Relaxed point defects in CuCNS (R3m)

Each is one defect in a periodic cell, named by the atoms that it adds and removes. Nearby atoms may have rearranged, and its site needn't be the most stable one. Unless it was free, the lattice is the bulk crystal's, which may come from another functional.

P in place of one C atom (C11Cu12N12PS12, charge +1), loosely relaxed in r2SCAN:
48
Lattice="-7.5766 2.1872 -5.4589 -1.8942 -7.6552 -5.4589 -9.4708 1.0936 5.4589" pbc="T T T"
N -9.352 -5.397 -9.147
S -5.651 -5.468 -6.191
S -11.387 -2.189 -6.202
S -7.583 -2.167 -6.183
S -9.406 -5.385 -5.946
Cu -15.139 -4.369 -5.453
Cu -7.595 2.088 -5.5
Cu -11.373 -4.412 -5.445
Cu -7.487 -4.337 -5.416
Cu -9.497 -1.101 -5.447
N -15.093 -4.355 -3.562
N -3.737 -4.324 -3.567
N -11.435 -4.222 -3.552
N -9.476 -1.177 -3.556
N -17.004 -1.083 -3.553
N -5.626 -1.067 -3.584
N -13.225 -1.048 -3.567
N -11.444 2.224 -3.563
N -7.387 -4.295 -3.526
P -8.216 1.823 -2.454
C -15.115 -4.354 -2.394
C -11.412 -4.292 -2.385
C -7.489 -4.338 -2.36
C -3.775 -4.336 -2.398
C -9.488 -1.18 -2.386
C -17.03 -1.085 -2.385
C -13.242 -1.075 -2.399
C -5.654 -1.079 -2.415
C -11.437 2.208 -2.393
S -5.698 -1.08 -0.758
S -15.131 2.174 -0.759
S -11.363 -4.406 -0.734
S -7.572 -4.374 -0.707
S -13.263 -1.102 -0.739
S -9.473 -1.141 -0.725
S -1.933 -1.111 -0.746
S -11.385 2.181 -0.733
Cu -13.224 -3.291 0.004
Cu -9.492 -3.311 0.018
Cu -5.67 -3.25 -0.003
Cu -15.163 0.003 -0.014
Cu -11.37 -0.018 -0.009
Cu -3.825 0.005 -0.002
Cu -7.618 0.076 -0.025
N -7.487 -0.094 1.875
N -11.326 0.006 1.882
C -7.511 -0.072 3.043
C -11.372 -0.015 3.05

P in place of one C atom (C11Cu12N12PS12, charge -1), loosely relaxed in r2SCAN:
48
Lattice="-7.5766 2.1872 -5.4589 -1.8942 -7.6552 -5.4589 -9.4708 1.0936 5.4589" pbc="T T T"
N -9.056 -5.202 -9.1
S -5.661 -5.461 -6.19
S -11.399 -2.22 -6.217
S -7.564 -2.172 -6.202
S -9.397 -5.428 -6.019
Cu -9.509 -1.155 -5.462
Cu -11.35 -4.488 -5.443
Cu -15.197 -4.381 -5.428
Cu -7.557 -4.353 -5.401
Cu -13.248 -1.082 -5.439
Cu -5.694 -1.075 -5.447
Cu -7.627 2.166 -5.446
N -15.072 -4.355 -3.552
N -3.753 -4.314 -3.574
N -11.488 -4.21 -3.574
N -9.505 -1.244 -3.577
N -13.199 -1.055 -3.559
N -5.614 -1.097 -3.571
N -17.004 -1.049 -3.566
N -7.346 -4.246 -3.52
P -8.143 1.848 -2.641
C -15.101 -4.363 -2.382
C -11.447 -4.257 -2.403
C -7.457 -4.31 -2.355
C -3.786 -4.339 -2.404
C -9.502 -1.194 -2.406
C -17.018 -1.059 -2.395
C -13.229 -1.077 -2.389
C -5.651 -1.111 -2.401
C -11.457 2.198 -2.404
S -11.375 -4.387 -0.758
S -9.486 -1.127 -0.752
S -5.719 -1.098 -0.754
S -11.407 2.186 -0.75
S -7.578 -4.376 -0.706
S -13.263 -1.095 -0.737
S -1.923 -1.12 -0.727
S -15.17 2.183 -0.739
Cu -13.229 -3.287 0.011
Cu -9.502 -3.304 0.014
Cu -11.357 0.005 0.015
Cu -3.834 0.001 0.002
Cu -7.676 0.076 0.041
N -7.479 -0.178 1.904
N -11.333 0.008 1.902
N -3.906 0.041 1.884
C -7.506 -0.123 3.075
C -11.384 -0.023 3.073

P in place of one C atom (C11Cu12N12PS12, charge -3), loosely relaxed in r2SCAN:
48
Lattice="-7.5766 2.1872 -5.4589 -1.8942 -7.6552 -5.4589 -9.4708 1.0936 5.4589" pbc="T T T"
N -9.497 -5.554 -9.06
S -7.599 -2.25 -6.255
S -5.74 -5.439 -6.248
S -11.347 -2.177 -6.143
S -9.742 -5.612 -6.032
Cu -7.813 -4.517 -5.577
Cu -15.039 -4.379 -5.494
Cu -13.293 -1.116 -5.459
Cu -9.396 -1.086 -5.461
Cu -3.847 -4.372 -5.381
Cu -5.731 -1.173 -5.399
Cu -11.564 -4.658 -5.15
N -7.601 -4.384 -3.681
N -11.002 2.333 -3.684
N -15.114 -4.23 -3.609
N -16.927 -1.108 -3.617
N -13.336 -1.141 -3.573
N -9.193 -0.933 -3.621
N -3.844 -4.304 -3.498
N -5.654 -1.213 -3.516
N -11.419 -4.123 -3.384
C -10.394 2.156 -2.654
C -9.026 -0.305 -2.594
C -7.593 -4.377 -2.507
P -8.561 1.575 -2.54
C -15.152 -4.276 -2.438
C -13.356 -1.155 -2.4
C -16.986 -1.126 -2.445
C -3.814 -4.304 -2.325
C -5.652 -1.173 -2.343
C -11.422 -4.206 -2.212
S -7.603 -4.372 -0.858
S -11.364 2.216 -0.856
S -13.297 -1.12 -0.761
S -9.442 -1.08 -0.829
S -1.971 -1.116 -0.849
S -5.69 -1.091 -0.702
S -11.399 -4.394 -0.579
S -15.178 2.153 -0.57
Cu -9.455 -3.167 -0.046
Cu -0.15 -0.086 -0.003
Cu -3.838 0.064 -0.037
Cu -10.989 0.246 0.024
Cu -7.933 0.003 0.328
N -11.433 -0.055 1.795
N -7.39 -0.173 2.084
C -11.462 -0.06 2.97
C -7.444 -0.139 3.257

P in place of one C atom (C11Cu12N12PS12, charge -2, atomic moments summing to 0.8 μB), loosely relaxed in r2SCAN:
48
Lattice="-7.5766 2.1872 -5.4589 -1.8942 -7.6552 -5.4589 -9.4708 1.0936 5.4589" pbc="T T T"
N -9.648 -5.572 -9.057
S -5.72 -5.455 -6.258
S -7.59 -2.23 -6.269
S -11.355 -2.191 -6.138
S -9.696 -5.581 -6.024
Cu -7.758 -4.476 -5.578
Cu -15.068 -4.37 -5.518
Cu -13.29 -1.116 -5.452
Cu -9.424 -1.089 -5.457
Cu -3.847 -4.36 -5.38
Cu -5.719 -1.171 -5.394
Cu -7.704 2.096 -5.447
Cu -11.51 -4.542 -5.217
N -7.571 -4.37 -3.681
N -15.051 -4.306 -3.621
N -13.322 -1.131 -3.565
N -16.953 -1.046 -3.632
N -9.271 -0.955 -3.616
N -11.144 2.282 -3.618
N -3.837 -4.325 -3.496
N -5.669 -1.178 -3.508
N -11.448 -4.156 -3.402
C -7.575 -4.372 -2.509
C -17.003 -1.082 -2.461
C -9.113 -0.398 -2.548
P -8.636 1.569 -2.472
C -10.586 2.139 -2.548
C -15.107 -4.335 -2.45
C -13.339 -1.143 -2.393
C -3.809 -4.332 -2.324
C -5.662 -1.145 -2.336
C -11.435 -4.236 -2.233
S -7.59 -4.379 -0.855
S -9.393 -1.089 -0.856
S -1.971 -1.128 -0.85
S -11.328 2.232 -0.86
S -13.279 -1.106 -0.75
S -5.679 -1.087 -0.69
S -11.399 -4.399 -0.594
S -15.172 2.161 -0.586
Cu -9.457 -3.217 -0.072
Cu -3.786 0.041 0.004
Cu -10.883 0.272 0.014
Cu -7.798 -0.014 0.253
N -11.352 0.008 1.794
N -7.42 -0.17 2.064
C -11.421 -0.032 2.965
C -7.475 -0.126 3.234

P in place of one C atom (C11Cu12N12PS12, atomic moments summing to 0.8 μB), loosely relaxed in r2SCAN:
48
Lattice="-7.5766 2.1872 -5.4589 -1.8942 -7.6552 -5.4589 -9.4708 1.0936 5.4589" pbc="T T T"
N -9.332 -5.372 -9.113
S -5.637 -5.478 -6.191
S -11.379 -2.207 -6.207
S -7.577 -2.161 -6.2
S -9.391 -5.413 -5.987
Cu -11.368 -4.465 -5.46
Cu -5.695 -1.089 -5.458
Cu -15.15 -4.363 -5.432
Cu -7.49 -4.341 -5.425
Cu -13.255 -1.094 -5.449
Cu -9.501 -1.109 -5.442
N -15.099 -4.349 -3.555
N -3.74 -4.327 -3.568
N -11.441 -4.238 -3.58
N -9.477 -1.179 -3.562
N -17.018 -1.069 -3.565
N -13.205 -1.063 -3.568
N -5.628 -1.078 -3.581
N -7.409 -4.28 -3.537
C -15.119 -4.36 -2.386
C -11.415 -4.285 -2.411
C -7.498 -4.329 -2.371
C -3.768 -4.342 -2.398
C -9.487 -1.165 -2.391
C -17.033 -1.078 -2.395
C -13.231 -1.078 -2.398
C -5.651 -1.096 -2.411
P -8.224 1.836 -2.425
C -11.444 2.201 -2.4
S -11.371 -4.367 -0.762
S -5.696 -1.102 -0.761
S -15.127 2.176 -0.754
S -7.582 -4.371 -0.72
S -13.267 -1.095 -0.743
S -9.481 -1.121 -0.736
S -1.911 -1.098 -0.737
S -11.399 2.181 -0.745
Cu -13.231 -3.275 0.016
Cu -9.497 -3.296 0.014
Cu -11.373 -0.014 0.009
Cu -3.83 -0.007 0.005
Cu -7.628 0.05 0.005
Cu -17.04 3.258 -0.02
N -7.478 -0.127 1.885
N -11.323 0.018 1.893
N -3.872 0.034 1.888
C -7.508 -0.08 3.054
C -11.356 0 3.063

One Cu vacancy (C16Cu15N16S16), relaxed in r2SCAN:
63
Lattice="7.5766 -4.3744 -5.4589 0 8.7488 -5.4589 7.5766 4.3744 5.4589" pbc="T T T"
N 7.593 4.384 -9.001
C 7.593 4.384 -7.838
S 7.593 -2.22 -6.216
S 5.699 1.095 -6.202
S 9.487 1.095 -6.202
S 3.798 4.389 -6.202
S 7.593 4.384 -6.157
S 11.388 4.389 -6.202
S 1.874 7.686 -6.216
S 5.692 7.669 -6.202
S 9.495 7.669 -6.202
S 13.312 7.686 -6.216
Cu 5.747 -1.112 -5.461
Cu 9.439 -1.111 -5.461
Cu 3.814 2.202 -5.458
Cu 11.373 2.202 -5.457
Cu 1.91 5.533 -5.461
Cu 13.276 5.533 -5.461
Cu 3.757 8.731 -5.461
Cu 7.593 8.748 -5.457
Cu 11.43 8.731 -5.461
Cu 7.593 2.199 -5.448
Cu 5.701 5.477 -5.448
Cu 9.485 5.477 -5.448
N 5.695 -1.072 -3.571
N 9.492 -1.072 -3.571
N 3.806 2.198 -3.569
N 7.593 2.163 -3.557
N 11.381 2.198 -3.569
N 1.918 5.468 -3.571
N 5.67 5.495 -3.557
N 9.516 5.494 -3.557
N 13.268 5.468 -3.571
N 3.817 8.757 -3.571
N 7.593 8.757 -3.569
N 11.369 8.757 -3.571
C 5.697 -1.079 -2.407
C 9.489 -1.079 -2.407
C 3.797 2.192 -2.404
C 7.593 2.179 -2.392
C 11.39 2.192 -2.404
C 1.914 5.474 -2.407
C 5.684 5.486 -2.392
C 9.502 5.486 -2.392
C 13.273 5.474 -2.407
C 3.81 8.758 -2.407
C 7.593 8.768 -2.404
C 11.376 8.758 -2.407
S 3.792 2.19 -0.743
S 7.593 2.201 -0.729
S 11.394 2.19 -0.743
S 5.702 5.476 -0.729
S 9.484 5.476 -0.729
S 7.593 8.773 -0.743
Cu 5.68 3.28 0.003
Cu 9.506 3.28 0.003
Cu 7.593 6.593 0.003
N 5.64 3.257 1.888
N 9.546 3.257 1.888
N 7.593 6.639 1.888
C 5.639 3.256 3.055
C 9.547 3.256 3.055
C 7.593 6.64 3.055

B in place of one C atom (BC11Cu12N12S12, charge -1), loosely relaxed in r2SCAN:
48
Lattice="-7.5766 2.1872 -5.4589 -1.8942 -7.6552 -5.4589 -9.4708 1.0936 5.4589" pbc="T T T"
N -9.419 -5.427 -9.096
B -9.456 -5.46 -7.842
S -5.683 -5.476 -6.188
S -11.366 -2.21 -6.203
S -7.589 -2.199 -6.202
S -9.511 -5.47 -6.075
Cu -13.269 -1.111 -5.457
Cu -5.719 -1.092 -5.456
Cu -15.193 -4.4 -5.432
Cu -11.393 -4.398 -5.432
Cu -7.626 -4.404 -5.405
Cu -3.777 -4.39 -5.439
Cu -9.471 -1.086 -5.446
N -15.09 -4.364 -3.552
N -3.769 -4.306 -3.564
N -11.435 -4.238 -3.561
N -17.017 -1.053 -3.567
N -13.223 -1.079 -3.575
N -9.446 -1.092 -3.568
N -5.63 -1.119 -3.578
N -11.364 2.198 -3.578
N -7.466 -4.314 -3.528
C -15.128 -4.373 -2.382
C -7.529 -4.351 -2.358
C -11.419 -4.265 -2.39
C -3.783 -4.333 -2.394
C -17.043 -1.082 -2.396
C -13.254 -1.093 -2.404
C -9.463 -1.099 -2.397
C -5.657 -1.119 -2.408
C -11.377 2.186 -2.407
S -13.284 -1.105 -0.753
S -5.694 -1.105 -0.757
S -1.924 -1.095 -0.773
S -11.378 2.182 -0.753
S -11.385 -4.395 -0.741
S -7.605 -4.39 -0.706
S -9.473 -1.108 -0.744
S -15.185 2.178 -0.725
Cu -9.515 -3.292 0.008
Cu -11.368 -0.019 -0.017
Cu -7.584 0.004 0.042
Cu -3.815 -0.009 0
Cu -0.06 -0.026 0.004
N -7.481 -0.125 1.914
N -11.366 -0.005 1.862
C -11.406 -0.028 3.033
C -7.499 -0.097 3.086

B in place of one C atom (BC11Cu12N12S12, charge +1, atomic moments summing to 1.8 μB), loosely relaxed in r2SCAN:
48
Lattice="-7.5766 2.1872 -5.4589 -1.8942 -7.6552 -5.4589 -9.4708 1.0936 5.4589" pbc="T T T"
N -9.432 -5.44 -9.093
B -9.463 -5.464 -7.826
S -5.701 -5.485 -6.179
S -11.369 -2.189 -6.182
S -7.602 -2.205 -6.187
S -9.508 -5.48 -6.081
Cu -11.393 -4.385 -5.471
Cu -7.604 -4.396 -5.453
Cu -13.276 -1.113 -5.46
Cu -9.495 -1.077 -5.46
Cu -5.717 -1.102 -5.457
Cu -15.153 -4.405 -5.441
Cu -3.817 -4.382 -5.44
Cu -7.607 2.167 -5.44
N -11.385 -4.286 -3.564
N -3.77 -4.342 -3.552
N -17.028 -1.072 -3.558
N -13.231 -1.081 -3.564
N -9.429 -1.063 -3.568
N -5.656 -1.096 -3.564
N -11.331 2.2 -3.575
N -15.11 -4.364 -3.548
N -7.514 -4.338 -3.539
C -15.148 -4.371 -2.379
C -7.556 -4.364 -2.371
C -3.781 -4.356 -2.383
C -11.394 -4.308 -2.395
C -17.052 -1.099 -2.389
C -13.26 -1.096 -2.396
C -9.447 -1.081 -2.4
C -5.674 -1.102 -2.396
C -11.353 2.193 -2.406
S -1.907 -1.089 -0.764
S -11.399 -4.369 -0.736
S -7.596 -4.389 -0.711
S -13.286 -1.108 -0.736
S -9.479 -1.108 -0.738
S -5.681 -1.111 -0.734
S -15.154 2.169 -0.725
S -11.368 2.178 -0.744
Cu -9.508 -3.285 0.003
Cu -11.366 -0.018 -0.026
Cu -7.596 -0.02 -0.001
Cu -3.809 -0.024 -0.009
N -7.503 -0.056 1.906
N -11.351 0.003 1.865
C -11.376 -0.01 3.034
C -7.524 -0.051 3.075

One interstitial H atom (C12Cu12HN12S12, charge +1), loosely relaxed in r2SCAN:
49
Lattice="-7.5766 2.1872 -5.4589 -1.8942 -7.6552 -5.4589 -9.4708 1.0936 5.4589" pbc="T T T"
H -7.805 -5.262 -9.212
N -8.827 -5.351 -9.043
C -9.172 -5.408 -7.865
S -9.589 -5.484 -6.339
S -5.708 -5.514 -6.195
S -11.41 -2.183 -6.192
S -7.642 -2.224 -6.199
Cu -15.209 -4.421 -5.451
Cu -7.599 -4.396 -5.466
Cu -5.722 -1.164 -5.457
Cu -3.835 -4.407 -5.441
Cu -11.515 -4.326 -5.421
Cu -9.518 -1.126 -5.422
N -7.672 -4.464 -3.594
N -15.236 -4.361 -3.564
N -11.299 -4.411 -3.558
N -3.772 -4.412 -3.561
N -17.028 -1.098 -3.568
N -13.278 -1.099 -3.57
N -5.696 -1.072 -3.576
N -9.462 -1.08 -3.543
N -11.378 2.197 -3.535
C -15.196 -4.386 -2.389
C -11.344 -4.416 -2.387
C -7.654 -4.44 -2.424
C -3.806 -4.403 -2.391
C -17.064 -1.111 -2.398
C -13.284 -1.115 -2.4
C -9.498 -1.091 -2.373
C -5.715 -1.091 -2.406
C -11.398 2.18 -2.365
S -7.621 -4.41 -0.771
S -15.176 2.119 -0.79
S -11.4 -4.384 -0.73
S -13.299 -1.14 -0.739
S -9.526 -1.089 -0.718
S -5.745 -1.117 -0.747
S -1.941 -1.117 -0.673
S -11.414 2.139 -0.71
Cu -9.495 -3.28 0.007
Cu -5.753 -3.304 0.004
Cu -3.863 -0.062 0.045
Cu -7.628 -0.008 -0.027
Cu -0.061 -0.02 -0.024
Cu -11.442 -0.05 0.073
N -7.582 0.123 1.849
N -11.368 0.013 1.955
C -7.593 0.04 3.016
C -11.373 0.01 3.125

One interstitial Li atom (C12Cu12LiN12S12, charge -1), loosely relaxed in r2SCAN:
49
Lattice="-7.5766 2.1872 -5.4589 -1.8942 -7.6552 -5.4589 -9.4708 1.0936 5.4589" pbc="T T T"
Cu -9.405 -5.424 -10.655
N -9.118 -5.254 -8.836
C -9.28 -5.359 -7.679
S -11.517 -2.305 -6.273
S -5.785 -5.598 -6.238
S -7.746 -2.226 -6.226
S -9.472 -5.475 -6.047
Cu -3.915 -4.473 -5.505
Cu -5.852 -1.138 -5.499
Cu -15.056 -4.392 -5.448
Cu -11.392 -4.421 -5.366
Cu -7.516 -4.35 -5.442
Cu -8.73 -0.261 -5.148
N -13.392 -1.164 -3.715
N -3.925 -4.597 -3.628
N -15.041 -4.354 -3.579
N -7.498 -4.343 -3.575
N -5.971 -1.095 -3.62
N -16.996 -1.025 -3.569
N -11.325 -4.336 -3.494
N -9.127 -0.904 -3.478
N -11.029 2.384 -3.509
C -3.178 -1.802 -2.973
C -13.492 -1.218 -2.55
C -3.968 -4.597 -2.459
C -5.969 -1.127 -2.451
C -15.14 -4.399 -2.413
C -7.608 -4.392 -2.411
C -17.075 -1.086 -2.402
C -11.193 2.277 -2.354
C -11.328 -4.296 -2.323
C -9.309 -0.995 -2.324
S -1.416 -0.834 -1.092
Li -3.477 -2.027 -1.018
S -13.47 -1.203 -0.906
S -7.719 -4.445 -0.769
S -5.843 -1.155 -0.808
S -11.348 -4.241 -0.681
S -9.536 -1.042 -0.692
S -15.023 2.148 -0.67
S -11.347 2.11 -0.721
Cu -11.508 -0.074 -0.238
Cu -5.819 -3.35 -0.128
Cu -9.456 -3.196 0.022
Cu -7.624 -0.013 0.105
Cu -2.709 0.223 0.274
N -12.142 -0.403 1.48
N -7.515 0.007 1.976
C -7.485 -0.004 3.148

One interstitial Li atom (C12Cu12LiN12S12, charge -3), loosely relaxed in r2SCAN:
49
Lattice="-7.5766 2.1872 -5.4589 -1.8942 -7.6552 -5.4589 -9.4708 1.0936 5.4589" pbc="T T T"
N -9.099 -5.498 -9.025
C -5.867 -5.606 -7.869
C -9.291 -5.495 -7.865
C -7.686 -2.175 -7.657
S -9.633 -5.323 -6.274
S -5.915 -5.51 -6.242
S -7.711 -2.197 -6.018
Cu -15.333 -4.377 -5.456
Cu -13.338 -1.249 -5.489
Cu -5.675 -1.387 -5.426
Cu -7.705 -4.374 -5.262
Cu -18.204 -4.059 -5.348
Cu -10.933 -2.892 -5.177
Cu -10.3 -0.415 -5.206
N -3.473 -5.067 -4.29
N -10.172 -3.754 -3.812
N -15.223 -4.528 -3.58
N -5.674 -1.161 -3.563
N -13.447 -1.08 -3.613
N -11.823 1.953 -3.578
C -4.082 -5.662 -3.489
N -7.338 -4.514 -3.38
N -17.183 -1.052 -3.374
N -9.735 -0.488 -3.432
C -9.694 -4.169 -2.767
C -8.217 -4.397 -2.49
Li -5.655 -4.96 -2.364
C -13.345 -1.107 -2.446
C -5.825 -1.069 -2.402
C -11.731 1.989 -2.409
C -9.642 -0.691 -2.28
S -10.936 -4.582 -1.327
S -3.897 -3.715 -1.238
S -13.238 -1.232 -0.797
S -5.97 -1.017 -0.777
S -15.123 1.88 -0.805
S -11.503 2.158 -0.796
S -7.728 -4.429 -0.696
S -9.545 -1.021 -0.677
S -1.871 -0.674 -0.699
Cu -12.24 -3.141 -0.349
Cu -4.01 -0.046 0.01
Cu -7.727 0.235 0.004
Cu -11.484 0.003 0.084
Cu -9.655 -3.781 0.319
N -7.644 0.049 1.867
N -11.477 0.091 1.971
C -7.595 -0.115 3.028
C -11.454 0.226 3.137

One interstitial Li atom (C12Cu12LiN12S12, charge -2, atomic moments summing to 0.8 μB), loosely relaxed in r2SCAN:
49
Lattice="-7.5766 2.1872 -5.4589 -1.8942 -7.6552 -5.4589 -9.4708 1.0936 5.4589" pbc="T T T"
Cu -9.294 -5.503 -10.74
N -8.976 -5.568 -8.885
C -10.453 -3.812 -8.506
C -9.617 -4.91 -8.033
S -5.82 -5.373 -6.209
S -9.635 -5.225 -6.244
S -7.561 -2.108 -6.203
S -11.273 -2.033 -6.245
Cu -3.858 -4.446 -5.426
Cu -15.153 -4.298 -5.432
Cu -7.782 -4.284 -5.432
Cu -11.415 -4.079 -5.394
Cu -13.118 -1.726 -5.206
Cu -9.638 -0.902 -5.237
N -3.427 -5.265 -3.769
N -15.154 -4.323 -3.563
N -7.507 -4.267 -3.569
N -16.991 -1.039 -3.552
N -5.851 -0.951 -3.605
N -11.523 -4.398 -3.544
N -13.557 -1.346 -3.45
N -9.242 -1.278 -3.446
C -2.865 -1.501 -2.949
C -11.376 -4.396 -2.382
C -15.198 -4.323 -2.394
C -7.539 -4.314 -2.398
C -17.004 -1.038 -2.38
C -5.903 -0.889 -2.436
C -11.53 2.392 -2.36
C -13.488 -1.287 -2.282
C -9.31 -1.186 -2.281
Li -3.789 -2.022 -1.277
S -7.585 -4.33 -0.751
S -5.839 -0.891 -0.802
S -15.039 2.17 -0.796
S -11.278 -4.375 -0.743
S -13.256 -1.163 -0.654
S -11.385 2.257 -0.731
S -9.412 -1.042 -0.647
S -1.7 -1.011 -0.335
Cu -11.276 0.093 -0.211
Cu -9.45 -3.234 0.03
Cu -15.132 0.008 -0.005
Cu -7.611 0.366 -0.029
Cu -3.306 0.308 0.182
N -11.672 -0.073 1.607
N -7.552 0.222 1.855
N -3.989 0.314 1.932
C -7.507 0.116 3.021

One interstitial Al atom (AlC12Cu12N12S12, charge +3), loosely relaxed in r2SCAN:
49
Lattice="-7.5766 2.1872 -5.4589 -1.8942 -7.6552 -5.4589 -9.4708 1.0936 5.4589" pbc="T T T"
N -9.464 -5.467 -8.956
C -9.481 -5.476 -7.787
S -11.346 -2.228 -6.264
S -5.689 -5.51 -6.193
S -7.62 -2.182 -6.192
S -9.533 -5.505 -6.122
Cu -7.65 -4.421 -5.546
Cu -15.145 -4.399 -5.424
Cu -11.42 -4.435 -5.396
Cu -9.524 -1.046 -5.442
Cu -7.628 2.156 -5.376
Al -5.646 -3.271 -4.395
N -15.119 -4.224 -3.558
N -7.126 -4.13 -3.597
N -4.139 -4.13 -3.582
N -5.644 -1.537 -3.58
N -16.903 -1.142 -3.557
N -13.324 -1.127 -3.597
N -9.466 -1.14 -3.57
N -11.401 2.213 -3.572
N -11.377 -4.283 -3.525
C -11.378 -4.327 -2.356
C -7.364 -4.259 -2.423
C -3.956 -4.261 -2.402
C -15.138 -4.247 -2.389
C -5.666 -1.302 -2.403
C -16.935 -1.149 -2.39
C -13.322 -1.131 -2.43
C -9.47 -1.129 -2.401
C -11.394 2.203 -2.402
S -7.629 -4.406 -0.844
S -13.2 -1.064 -0.769
S -5.703 -1.053 -0.808
S -11.328 -4.416 -0.694
S -9.48 -1.122 -0.742
S -1.902 -1.1 -0.742
S -15.168 2.229 -0.691
S -11.391 2.192 -0.743
Cu -13.198 -3.321 -0.096
Cu -15.161 0.058 -0.097
Cu -9.485 -3.263 0.034
Cu -5.723 -3.301 -0.016
Cu -3.767 -0.069 0.016
Cu -11.282 0.047 0.016
Cu -7.658 -0.019 0.067
N -7.501 -0.058 1.938
N -11.347 0.01 1.888
C -11.36 0.001 3.057
C -7.539 -0.041 3.106

One interstitial Al atom (AlC12Cu12N12S12, charge +1), loosely relaxed in r2SCAN:
49
Lattice="-7.5766 2.1872 -5.4589 -1.8942 -7.6552 -5.4589 -9.4708 1.0936 5.4589" pbc="T T T"
N -9.471 -5.471 -9.063
C -9.495 -5.485 -7.894
S -9.528 -5.504 -6.239
S -5.684 -5.483 -6.188
S -11.305 -2.224 -6.205
S -7.595 -2.193 -6.189
Cu -11.381 -4.409 -5.454
Cu -7.661 -4.431 -5.457
Cu -15.181 -4.414 -5.427
Cu -9.463 -1.073 -5.42
Al -5.683 -3.283 -3.936
N -13.271 -1.103 -3.701
N -7.814 -4.517 -3.552
N -11.337 -4.354 -3.58
N -15.127 -4.342 -3.554
N -17 -1.095 -3.556
N -3.432 -4.471 -3.547
N -9.416 -1.086 -3.544
N -5.602 -0.781 -3.548
N -11.331 2.227 -3.547
C -13.258 -1.094 -2.529
C -7.84 -4.527 -2.369
C -3.471 -4.491 -2.366
C -15.139 -4.354 -2.385
C -11.351 -4.369 -2.411
C -17.021 -1.102 -2.387
C -9.447 -1.102 -2.374
C -5.635 -0.783 -2.366
C -11.36 2.209 -2.377
S -13.239 -1.081 -0.868
S -11.363 -4.402 -0.758
S -1.923 -1.112 -0.762
S -15.176 2.202 -0.754
S -7.658 -4.422 -0.748
S -9.486 -1.119 -0.72
S -5.684 -1.025 -0.745
S -11.388 2.186 -0.723
Cu -5.709 -3.299 -0.157
Cu -13.224 -3.265 0.018
Cu -9.519 -3.29 0.03
Cu -15.138 0.024 0.011
Cu -11.375 -0.007 -0.011
Cu -7.62 -0.002 0.009
Cu -3.767 -0.005 0.036
Cu -0.044 -0.023 -0.023
N -11.392 -0.015 1.87
N -7.543 0.008 1.883
C -11.401 -0.022 3.04
C -7.565 0.003 3.052

One interstitial Al atom (AlC12Cu12N12S12, charge -1), loosely relaxed in r2SCAN:
49
Lattice="-7.5766 2.1872 -5.4589 -1.8942 -7.6552 -5.4589 -9.4708 1.0936 5.4589" pbc="T T T"
N -9.19 -5.286 -9.007
C -9.298 -5.383 -7.846
S -7.74 -2.12 -6.299
S -9.408 -5.56 -6.209
S -11.324 -2.387 -6.198
S -5.78 -5.379 -6.125
Cu -9.74 -0.879 -5.5
Cu -11.257 -4.53 -5.367
Cu -15.289 -4.395 -5.357
Cu -3.858 -4.375 -5.42
Cu -7.671 -4.241 -5.446
Cu -13.225 -1.387 -5.382
N -5.551 -0.654 -3.904
N -9.37 -1.342 -3.686
N -3.855 -4.567 -3.555
N -7.578 -4.24 -3.576
N -16.96 -1.085 -3.644
N -11.205 -4.41 -3.498
N -15.264 -4.248 -3.484
N -13.258 -1.677 -3.521
N -5.91 -7.136 -3.118
C -4.832 -0.495 -2.999
C -2.562 -1.965 -2.943
C -9.32 -1.279 -2.519
C -17.049 -1.091 -2.478
C -3.822 -4.603 -2.385
C -7.573 -4.351 -2.411
C -13.31 -1.45 -2.375
C -15.259 -4.261 -2.312
C -11.295 -4.347 -2.333
C -11.506 2.433 -1.984
Al -3.713 -1.195 -1.535
S -9.305 -1.142 -0.878
S -15.221 2.275 -0.868
S -7.57 -4.46 -0.766
S -13.348 -1.1 -0.768
S -11.377 -4.268 -0.691
S -11.388 2.082 -0.379
Cu -15.348 0.045 -0.259
S -5.504 -1.36 -0.247
S -2.029 -0.829 -0.195
Cu -11.263 -0.189 -0.226
Cu -9.394 -3.28 -0.055
Cu -7.385 -0.124 -0.094
Cu -11.341 -6.451 0.031
Cu -3.989 0.225 0.5
N -11.321 -0.743 1.601
N -7.654 0.145 1.774
C -7.641 0.167 2.944

One interstitial Al atom (AlC12Cu12N12S12, charge -2, atomic moments summing to 0.5 μB), loosely relaxed in r2SCAN:
49
Lattice="-7.5766 2.1872 -5.4589 -1.8942 -7.6552 -5.4589 -9.4708 1.0936 5.4589" pbc="T T T"
N -9.17 -5.306 -9.01
C -9.277 -5.394 -7.846
S -7.709 -2.109 -6.257
S -9.409 -5.554 -6.21
S -5.798 -5.409 -6.155
S -11.316 -2.417 -6.18
Cu -9.675 -0.876 -5.52
Cu -3.897 -4.401 -5.393
Cu -15.303 -4.342 -5.374
Cu -7.65 -4.257 -5.448
Cu -13.216 -1.393 -5.373
Cu -11.292 -4.562 -5.347
N -5.372 -0.443 -3.944
N -9.399 -1.369 -3.682
N -7.592 -4.238 -3.579
N -16.918 -1.076 -3.605
N -3.892 -4.653 -3.535
N -11.218 -4.494 -3.472
N -15.292 -4.085 -3.511
N -13.247 -1.648 -3.519
C -4.664 -0.28 -3.017
C -2.515 -2.141 -2.9
C -9.348 -1.297 -2.513
C -3.844 -4.661 -2.364
C -7.584 -4.303 -2.409
C -13.284 -1.478 -2.361
C -17.032 -1.063 -2.44
C -11.298 -4.363 -2.309
C -15.336 -4.25 -2.346
C -11.596 2.455 -1.983
Al -3.636 -1.172 -1.625
S -9.342 -1.09 -0.88
S -15.224 2.293 -0.903
S -7.59 -4.402 -0.769
S -13.35 -1.133 -0.754
S -11.374 -4.245 -0.67
S -5.502 -1.408 -0.41
S -11.433 2.091 -0.38
S -2.048 -0.807 -0.165
Cu -15.32 0.029 -0.189
Cu -11.316 -0.155 -0.14
Cu -7.345 -0.138 -0.131
Cu -11.352 -6.45 0.032
Cu -9.416 -3.21 -0.015
Cu -4.078 0.161 0.488
N -11.296 -0.933 1.605
N -7.628 0.103 1.74
N -4.131 0.467 2.326
C -7.629 0.165 2.91
